Relaxed surfaces of Ca2CuZn2P3 (P63/mmc)

Miller indices refer to the conventional cell with roughly a = 4.0 Å, c = 21.5 Å. A slab's termination, or an adsorbate's site, needn't be the most stable one. Unless it was free, the lattice is the bulk crystal's, which may come from another functional.

A (11-20) slab (20 Ca, 10 Cu, 30 P and 20 Zn atoms), relaxed in r2SCAN:
80
Lattice="6.9537 0 0 0 21.4657 0 0 0 23.0495" pbc="T T F"
P 5.809 1.567 7.427
P 5.809 9.166 7.427
P 1.145 12.299 7.427
P 1.145 19.899 7.427
P 1.454 5.366 7.461
P 5.5 16.099 7.461
Ca 3.573 3.406 7.573
Ca 3.573 7.327 7.573
Ca 3.38 14.139 7.573
Ca 3.38 18.059 7.573
Zn 1.033 0.764 7.807
Cu 6.217 5.366 7.767
Zn 1.033 9.969 7.807
Zn 5.92 11.497 7.807
Cu 0.737 16.099 7.767
Zn 5.92 20.702 7.807
Zn 4.726 0.974 9.495
P 2.419 1.619 9.523
Ca 0.132 3.336 9.476
Cu 2.408 5.366 9.54
P 4.737 5.366 9.484
Ca 0.132 7.397 9.476
P 2.419 9.113 9.523
Zn 4.726 9.759 9.495
Zn 2.228 11.706 9.495
P 4.534 12.352 9.523
Ca 6.822 14.068 9.476
P 2.216 16.099 9.484
Cu 4.545 16.099 9.54
Ca 6.822 18.13 9.476
P 4.534 19.846 9.523
Zn 2.228 20.492 9.495
Zn 1.218 0.886 11.525
P 5.86 1.601 11.525
Ca 3.56 3.416 11.525
P 1.271 5.366 11.525
Cu 5.933 5.366 11.525
Ca 3.56 7.317 11.525
P 5.86 9.132 11.525
Zn 1.218 9.847 11.525
Zn 5.736 11.619 11.525
P 1.094 12.333 11.525
Ca 3.394 14.148 11.525
Cu 1.021 16.099 11.525
P 5.683 16.099 11.525
Ca 3.394 18.05 11.525
P 1.094 19.865 11.525
Zn 5.736 20.579 11.525
P 2.419 1.619 13.527
Cu 2.408 5.366 13.51
P 2.419 9.113 13.527
P 4.534 12.352 13.527
Cu 4.545 16.099 13.51
P 4.534 19.846 13.527
Zn 4.726 0.974 13.554
Ca 0.132 3.336 13.573
P 4.737 5.366 13.565
Ca 0.132 7.397 13.573
Zn 4.726 9.759 13.554
Zn 2.228 11.706 13.554
Ca 6.822 14.068 13.573
P 2.216 16.099 13.565
Ca 6.822 18.13 13.573
Zn 2.228 20.492 13.554
Zn 1.033 0.764 15.242
Zn 1.033 9.969 15.242
Zn 5.92 11.497 15.242
Zn 5.92 20.702 15.242
Cu 6.217 5.366 15.283
Cu 0.737 16.099 15.283
Ca 3.573 3.406 15.476
Ca 3.573 7.327 15.476
Ca 3.38 14.139 15.476
Ca 3.38 18.059 15.476
P 5.809 1.567 15.622
P 1.454 5.366 15.589
P 5.809 9.166 15.622
P 1.145 12.299 15.622
P 5.5 16.099 15.589
P 1.145 19.899 15.622

A (11-20) slab with CO added as an adsorbate (1 C, 20 Ca, 10 Cu, 1 O, 30 P and 20 Zn atoms), relaxed in r2SCAN with the first 48 atoms held:
82
Lattice="6.9537 0 0 0 21.4657 0 0 0 23.0495" pbc="T T F"
P 5.809 1.567 6.177
P 1.454 5.366 6.211
P 5.809 9.166 6.177
P 1.145 12.299 6.177
P 5.5 16.099 6.211
P 1.145 19.899 6.177
Ca 3.573 3.406 6.323
Ca 3.573 7.327 6.323
Ca 3.38 14.139 6.323
Ca 3.38 18.059 6.323
Cu 6.217 5.366 6.517
Cu 0.737 16.099 6.517
Zn 1.033 0.764 6.557
Zn 1.033 9.969 6.557
Zn 5.92 11.497 6.557
Zn 5.92 20.702 6.557
Zn 4.726 0.974 8.245
Ca 0.132 3.336 8.226
P 4.737 5.366 8.234
Ca 0.132 7.397 8.226
Zn 4.726 9.759 8.245
Zn 2.228 11.706 8.245
Ca 6.822 14.068 8.226
P 2.216 16.099 8.234
Ca 6.822 18.13 8.226
Zn 2.228 20.492 8.245
P 2.419 1.619 8.273
Cu 2.408 5.366 8.29
P 2.419 9.113 8.273
P 4.534 12.352 8.273
Cu 4.545 16.099 8.29
P 4.534 19.846 8.273
Zn 1.218 0.886 10.275
P 5.86 1.601 10.275
Ca 3.56 3.416 10.275
P 1.271 5.366 10.275
Cu 5.933 5.366 10.275
Ca 3.56 7.317 10.275
P 5.86 9.132 10.275
Zn 1.218 9.847 10.275
Zn 5.736 11.619 10.275
P 1.094 12.333 10.275
Ca 3.394 14.148 10.275
Cu 1.021 16.099 10.275
P 5.683 16.099 10.275
Ca 3.394 18.05 10.275
P 1.094 19.865 10.275
Zn 5.736 20.579 10.275
Zn 4.717 0.996 12.306
P 2.406 1.64 12.279
Ca 0.113 3.385 12.335
Cu 2.426 5.366 12.251
P 4.773 5.367 12.316
Ca 0.114 7.349 12.333
P 2.407 9.093 12.279
Zn 4.717 9.737 12.306
Zn 2.222 11.693 12.305
P 4.528 12.338 12.282
Ca 6.817 14.061 12.327
P 2.213 16.099 12.318
Cu 4.544 16.099 12.261
Ca 6.817 18.138 12.327
P 4.528 19.861 12.282
Zn 2.222 20.506 12.305
Zn 1.02 0.786 13.992
Zn 1.02 9.947 13.991
Zn 5.914 11.477 13.993
Cu 0.731 16.099 14.03
Zn 5.914 20.721 13.993
Ca 3.537 3.424 14.235
Ca 3.538 7.309 14.235
Ca 3.374 14.133 14.225
Ca 3.374 18.066 14.225
P 1.386 5.366 14.271
Cu 6.051 5.368 14.329
P 5.495 16.099 14.34
P 5.795 1.593 14.377
P 5.795 9.14 14.376
P 1.139 12.279 14.374
P 1.138 19.92 14.374
C 5.519 5.37 16.063
O 5.429 5.365 17.205

A (11-20) slab with CO added as an adsorbate (1 C, 20 Ca, 10 Cu, 1 O, 30 P and 20 Zn atoms), relaxed in r2SCAN with the first 48 atoms held:
82
Lattice="6.9537 0 0 0 21.4657 0 0 0 23.0495" pbc="T T F"
P 5.809 1.567 6.177
P 1.454 5.366 6.211
P 5.809 9.166 6.177
P 1.145 12.299 6.177
P 5.5 16.099 6.211
P 1.145 19.899 6.177
Ca 3.573 3.406 6.323
Ca 3.573 7.327 6.323
Ca 3.38 14.139 6.323
Ca 3.38 18.059 6.323
Cu 6.217 5.366 6.517
Cu 0.737 16.099 6.517
Zn 1.033 0.764 6.557
Zn 1.033 9.969 6.557
Zn 5.92 11.497 6.557
Zn 5.92 20.702 6.557
Zn 4.726 0.974 8.245
Ca 0.132 3.336 8.226
P 4.737 5.366 8.234
Ca 0.132 7.397 8.226
Zn 4.726 9.759 8.245
Zn 2.228 11.706 8.245
Ca 6.822 14.068 8.226
P 2.216 16.099 8.234
Ca 6.822 18.13 8.226
Zn 2.228 20.492 8.245
P 2.419 1.619 8.273
Cu 2.408 5.366 8.29
P 2.419 9.113 8.273
P 4.534 12.352 8.273
Cu 4.545 16.099 8.29
P 4.534 19.846 8.273
Zn 1.218 0.886 10.275
P 5.86 1.601 10.275
Ca 3.56 3.416 10.275
P 1.271 5.366 10.275
Cu 5.933 5.366 10.275
Ca 3.56 7.317 10.275
P 5.86 9.132 10.275
Zn 1.218 9.847 10.275
Zn 5.736 11.619 10.275
P 1.094 12.333 10.275
Ca 3.394 14.148 10.275
Cu 1.021 16.099 10.275
P 5.683 16.099 10.275
Ca 3.394 18.05 10.275
P 1.094 19.865 10.275
Zn 5.736 20.579 10.275
Zn 4.728 0.978 12.306
P 2.42 1.618 12.269
Ca 0.125 3.331 12.314
Cu 2.406 5.358 12.267
P 4.731 5.367 12.316
Ca 0.128 7.4 12.318
P 2.419 9.114 12.277
Zn 4.725 9.762 12.304
Zn 2.227 11.708 12.305
P 4.534 12.352 12.277
Ca 6.822 14.069 12.323
P 2.218 16.1 12.317
Cu 4.546 16.1 12.261
Ca 6.824 18.132 12.324
P 4.538 19.85 12.279
Zn 2.23 20.495 12.304
Zn 1.053 0.77 14.004
Cu 6.207 5.365 14.026
Zn 1.033 9.97 13.993
Zn 5.921 11.498 13.993
Cu 0.737 16.1 14.03
Zn 5.934 20.708 13.99
Ca 3.578 7.329 14.219
Ca 3.381 14.14 14.226
Ca 3.386 18.063 14.226
Ca 3.548 3.37 14.262
P 1.439 5.385 14.339
P 5.501 16.099 14.34
P 5.821 1.57 14.368
P 5.808 9.168 14.372
P 1.145 12.3 14.374
P 1.153 19.902 14.375
C 1.932 2.96 16.282
O 1.247 2.98 17.181

A (11-20) slab (20 Ca, 10 Cu, 30 P and 20 Zn atoms), relaxed in HSE06+D4 with the first 48 atoms held:
80
Lattice="6.9537 0 0 0 21.4657 0 0 0 23.0495" pbc="T T F"
P 5.809 1.567 6.177
P 1.454 5.366 6.211
P 5.809 9.166 6.177
P 1.145 12.299 6.177
P 5.5 16.099 6.211
P 1.145 19.899 6.177
Ca 3.573 3.406 6.323
Ca 3.573 7.327 6.323
Ca 3.38 14.139 6.323
Ca 3.38 18.059 6.323
Cu 6.217 5.366 6.517
Cu 0.737 16.099 6.517
Zn 1.033 0.764 6.557
Zn 1.033 9.969 6.557
Zn 5.92 11.497 6.557
Zn 5.92 20.702 6.557
Zn 4.726 0.974 8.245
Ca 0.132 3.336 8.226
P 4.737 5.366 8.234
Ca 0.132 7.397 8.226
Zn 4.726 9.759 8.245
Zn 2.228 11.706 8.245
Ca 6.822 14.068 8.226
P 2.216 16.099 8.234
Ca 6.822 18.13 8.226
Zn 2.228 20.492 8.245
P 2.419 1.619 8.273
Cu 2.408 5.366 8.29
P 2.419 9.113 8.273
P 4.534 12.352 8.273
Cu 4.545 16.099 8.29
P 4.534 19.846 8.273
Zn 1.218 0.886 10.275
P 5.86 1.601 10.275
Ca 3.56 3.416 10.275
P 1.271 5.366 10.275
Cu 5.933 5.366 10.275
Ca 3.56 7.317 10.275
P 5.86 9.132 10.275
Zn 1.218 9.847 10.275
Zn 5.736 11.619 10.275
P 1.094 12.333 10.275
Ca 3.394 14.148 10.275
Cu 1.021 16.099 10.275
P 5.683 16.099 10.275
Ca 3.394 18.05 10.275
P 1.094 19.865 10.275
Zn 5.736 20.579 10.275
Zn 4.718 0.968 12.29
P 2.417 1.638 12.265
Ca 0.134 3.351 12.312
Cu 2.414 5.366 12.254
P 4.754 5.366 12.322
Ca 0.134 7.382 12.312
P 2.417 9.095 12.265
Zn 4.718 9.764 12.29
Zn 2.235 11.701 12.29
P 4.537 12.371 12.265
Ca 6.82 14.083 12.312
P 2.2 16.099 12.322
Cu 4.54 16.099 12.254
Ca 6.82 18.115 12.312
P 4.537 19.828 12.265
Zn 2.235 20.497 12.29
Zn 1.038 0.772 13.994
Zn 1.038 9.961 13.994
Zn 5.916 11.505 13.994
Zn 5.916 20.694 13.994
Cu 6.236 5.366 14.07
Cu 0.718 16.099 14.07
Ca 3.573 3.407 14.202
Ca 3.573 7.326 14.202
Ca 3.381 14.14 14.202
Ca 3.381 18.059 14.202
P 5.805 1.578 14.354
P 1.485 5.366 14.356
P 5.805 9.154 14.354
P 1.149 12.311 14.354
P 5.469 16.099 14.356
P 1.149 19.887 14.354

A (11-20) slab with CO added as an adsorbate (1 C, 20 Ca, 10 Cu, 1 O, 30 P and 20 Zn atoms), relaxed in HSE06+D4 with the first 48 atoms held:
82
Lattice="6.9537 0 0 0 21.4657 0 0 0 23.0495" pbc="T T F"
P 5.809 1.567 6.177
P 1.454 5.366 6.211
P 5.809 9.166 6.177
P 1.145 12.299 6.177
P 5.5 16.099 6.211
P 1.145 19.899 6.177
Ca 3.573 3.406 6.323
Ca 3.573 7.327 6.323
Ca 3.38 14.139 6.323
Ca 3.38 18.059 6.323
Cu 6.217 5.366 6.517
Cu 0.737 16.099 6.517
Zn 1.033 0.764 6.557
Zn 1.033 9.969 6.557
Zn 5.92 11.497 6.557
Zn 5.92 20.702 6.557
Zn 4.726 0.974 8.245
Ca 0.132 3.336 8.226
P 4.737 5.366 8.234
Ca 0.132 7.397 8.226
Zn 4.726 9.759 8.245
Zn 2.228 11.706 8.245
Ca 6.822 14.068 8.226
P 2.216 16.099 8.234
Ca 6.822 18.13 8.226
Zn 2.228 20.492 8.245
P 2.419 1.619 8.273
Cu 2.408 5.366 8.29
P 2.419 9.113 8.273
P 4.534 12.352 8.273
Cu 4.545 16.099 8.29
P 4.534 19.846 8.273
Zn 1.218 0.886 10.275
P 5.86 1.601 10.275
Ca 3.56 3.416 10.275
P 1.271 5.366 10.275
Cu 5.933 5.366 10.275
Ca 3.56 7.317 10.275
P 5.86 9.132 10.275
Zn 1.218 9.847 10.275
Zn 5.736 11.619 10.275
P 1.094 12.333 10.275
Ca 3.394 14.148 10.275
Cu 1.021 16.099 10.275
P 5.683 16.099 10.275
Ca 3.394 18.05 10.275
P 1.094 19.865 10.275
Zn 5.736 20.579 10.275
Cu 2.43 5.367 12.24
Zn 4.712 0.988 12.292
P 2.406 1.656 12.266
Ca 0.12 3.395 12.327
P 4.788 5.367 12.327
Ca 0.12 7.339 12.326
P 2.406 9.077 12.266
Zn 4.712 9.745 12.292
Zn 2.229 11.685 12.29
P 4.531 12.356 12.269
Ca 6.815 14.074 12.315
P 2.197 16.099 12.323
Cu 4.54 16.099 12.254
Ca 6.815 18.124 12.315
P 4.531 19.842 12.269
Zn 2.229 20.513 12.29
Zn 1.027 0.794 13.995
Zn 1.027 9.939 13.995
Zn 5.908 11.487 13.998
Zn 5.908 20.712 13.998
Cu 0.709 16.099 14.067
Ca 3.546 3.428 14.206
Ca 3.546 7.304 14.207
Ca 3.374 14.133 14.2
Ca 3.374 18.065 14.2
P 1.423 5.366 14.285
Cu 6.082 5.368 14.335
P 5.793 1.604 14.361
P 5.793 9.129 14.36
P 1.142 12.291 14.355
P 5.461 16.099 14.359
P 1.142 19.907 14.355
C 5.645 5.37 16.129
O 5.667 5.367 17.262
